Relaxed structures: Zn0.625Cd0.375S0.625Se0.375/Hg0.3125Zn0.6875S0.6875Se0.3125 on ZnSe(110)

Each layer is strained to the substrate's lattice, and an alloy is one quasirandom cell.

Bulk Zn0.625Cd0.375S0.625Se0.375, strained in its (110) plane (6 Cd, 10 S, 6 Se and 10 Zn atoms), relaxed in r2SCAN+rVV10:
32
Lattice="7.9861 0 0 0 11.294 0 0 0 7.9902" pbc="T T T"
S 5.979 4.488 1.016
Zn 0.028 5.643 0.991
Zn 3.947 5.693 1.046
S 1.911 9.697 0.994
Cd 3.879 11.27 1.034
S 1.989 4.358 1.134
Se 6.068 9.851 1.097
Zn 0.121 11.201 1.098
Cd 6.074 2.833 2.936
Zn 2.03 8.405 2.934
S 0.175 1.361 2.971
S 3.87 1.596 2.966
Zn 1.97 2.924 2.989
Se 0.005 7.044 2.983
S 3.962 7.07 2.977
Zn 5.93 8.352 2.994
S 1.987 4.347 4.859
Zn 3.87 5.752 4.946
Se 6.073 9.855 4.889
Zn 0.07 11.275 4.883
Cd 3.949 0.066 4.959
Se 5.971 4.466 4.985
Zn 0.092 5.698 5.008
Se 1.933 9.707 5.004
Se 0.043 1.229 7.008
S 3.966 1.468 7.022
Cd 1.987 2.998 6.995
S 0.136 6.899 7.01
S 3.843 6.934 7.009
Cd 6 8.286 6.986
Cd 6.01 2.893 7.062
Zn 1.967 8.341 7.059

Bulk Hg0.3125Zn0.6875S0.6875Se0.3125, strained in its (110) plane (5 Hg, 11 S, 5 Se and 11 Zn atoms), relaxed in r2SCAN+rVV10:
32
Lattice="7.9861 0 0 0 11.294 0 0 0 7.8989" pbc="T T T"
Hg 0.066 0.044 0.939
S 5.974 4.304 0.874
S 2.147 9.914 0.862
Zn 3.911 0.13 0.95
S 2.032 4.195 1.009
Zn 0.029 5.488 0.973
Zn 3.978 5.541 1.039
Se 5.85 9.937 1.115
Hg 5.893 2.78 2.929
S 3.804 1.342 2.966
S 0.132 1.568 2.966
Zn 2.024 2.873 2.962
S 4.085 6.895 2.955
Se 7.873 6.952 2.957
Zn 5.874 8.409 3.034
Hg 2.044 8.456 2.955
S 5.83 9.939 4.814
S 2.044 4.188 4.913
Zn 0.124 5.538 4.944
Zn 3.914 5.592 4.877
Hg 7.967 0.008 4.969
Zn 3.962 0.072 4.964
Se 5.986 4.315 5.056
S 2.124 9.922 5.057
S 3.999 1.475 6.905
S 0.023 1.698 6.901
Zn 2.064 2.886 6.91
Se 3.848 6.908 6.917
Se 0.187 6.976 6.919
Hg 5.99 8.407 6.866
Zn 2.069 8.537 6.911
Zn 5.957 2.826 6.973

A superlattice of the two layers (12 Cd, 10 Hg, 42 S, 22 Se and 42 Zn atoms), relaxed in r2SCAN:
128
Lattice="7.9861 0 0 0 11.294 0 0 0 31.7783" pbc="T T T"
Cd 3.907 0.096 0.923
S 5.981 4.311 0.917
S 2.014 4.193 0.993
Zn 0.034 5.498 0.965
S 1.912 9.842 1.022
Zn 0.132 0.083 1.088
Zn 3.966 5.552 1.089
Se 6.102 9.984 1.089
Se 0.017 6.997 2.899
S 3.977 7.05 2.925
Zn 2.032 8.399 2.865
Zn 5.953 8.352 2.897
S 0.185 1.386 3.038
S 3.876 1.582 2.964
Cd 6.076 2.812 2.955
Zn 1.984 2.913 2.964
S 2.004 4.367 4.811
Se 6.083 9.813 4.838
Cd 3.955 0.024 4.94
Zn 3.885 5.773 4.922
Zn 0.079 11.23 4.879
Se 5.979 4.486 4.96
Zn 0.101 5.711 4.976
Se 1.939 9.662 4.967
Cd 2.003 2.996 6.943
Se 0.05 1.233 6.956
S 3.97 1.444 7.002
Cd 6.008 2.883 7.018
S 0.143 6.89 6.992
S 3.855 6.933 6.985
Zn 1.975 8.326 7.038
Cd 6.01 8.287 6.963
S 1.926 9.704 8.939
S 5.985 4.47 8.971
Zn 0.036 5.628 8.961
Zn 3.961 5.684 8.996
Zn 0.129 11.194 9.011
Cd 3.893 11.29 9.049
S 2.005 4.344 9.089
Se 6.077 9.85 9.064
S 0.181 1.366 10.854
Cd 6.077 2.828 10.902
S 3.968 7.075 10.912
Zn 2.031 8.402 10.868
S 3.877 1.577 11.018
Zn 1.983 2.92 10.954
Se 0.013 7.029 10.962
Zn 5.937 8.351 10.965
Zn 0.076 11.253 12.728
S 2.001 4.344 12.836
Se 5.966 4.483 12.933
Zn 3.87 5.754 12.866
Se 1.941 9.704 12.932
Se 6.072 9.853 12.866
Zn 0.1 5.699 13.017
Cd 3.949 0.076 13.056
Se 0.028 1.386 14.697
S 3.858 6.901 14.939
Cd 5.931 2.911 15.009
Cd 2.045 3.022 15.008
S 0.152 6.922 15.021
Zn 2.02 8.332 14.985
Cd 5.993 8.285 14.97
S 3.958 1.385 15.201
S 2.143 9.775 16.814
Hg 0.052 11.2 16.874
S 5.977 4.477 16.964
Zn 0.028 5.645 16.986
Zn 3.973 5.7 16.98
Zn 3.892 -0.001 17.054
S 2.019 4.375 17.148
Se 5.83 9.81 17.102
S 0.132 1.542 18.838
Hg 5.895 2.78 18.893
S 3.798 1.335 18.984
Zn 2.017 2.881 18.973
S 4.07 6.932 18.984
Se 7.861 7.009 19.018
Hg 2.038 8.491 19.016
Zn 5.853 8.423 19.101
S 5.825 9.978 20.842
Hg 7.955 0.077 20.921
S 2.021 4.173 20.936
Zn 0.102 5.527 20.946
Zn 3.903 5.575 20.868
Zn 3.953 0.1 20.993
Se 5.972 4.289 21.052
S 2.106 9.964 21.09
S 3.98 1.491 22.923
S 0.004 1.686 22.922
Zn 2.032 2.888 22.937
Se 3.835 6.905 22.913
Se 0.18 6.969 22.918
Hg 5.986 8.396 22.86
Zn 2.055 8.545 22.923
Zn 5.944 2.829 22.99
Zn 3.901 0.115 24.831
S 5.969 4.306 24.787
S 2.134 9.902 24.788
Hg 0.054 0.046 24.88
S 2.019 4.199 24.924
Zn 0.024 5.494 24.875
Zn 3.972 5.546 24.945
Se 5.839 9.93 25.005
S 3.801 1.345 26.824
Hg 5.899 2.773 26.835
Se 7.863 6.966 26.842
S 0.133 1.546 26.929
Zn 2.02 2.868 26.867
S 4.079 6.878 26.884
Zn 5.854 8.409 26.924
Hg 2.045 8.457 26.901
S 5.832 9.949 28.692
Zn 3.962 0.07 28.799
S 2.02 4.189 28.812
Zn 0.105 5.538 28.804
Zn 3.914 5.586 28.826
Hg 7.966 0.03 28.975
Se 5.997 4.294 28.976
S 2.126 9.923 29.004
S 3.999 1.557 30.639
Hg 5.997 8.419 30.739
Zn 2.025 2.88 30.792
Se 0.173 6.954 30.778
Zn 6.002 2.812 30.9
Se 3.841 6.944 30.853
Zn 2.014 8.548 30.869
S 0.039 1.565 31.033
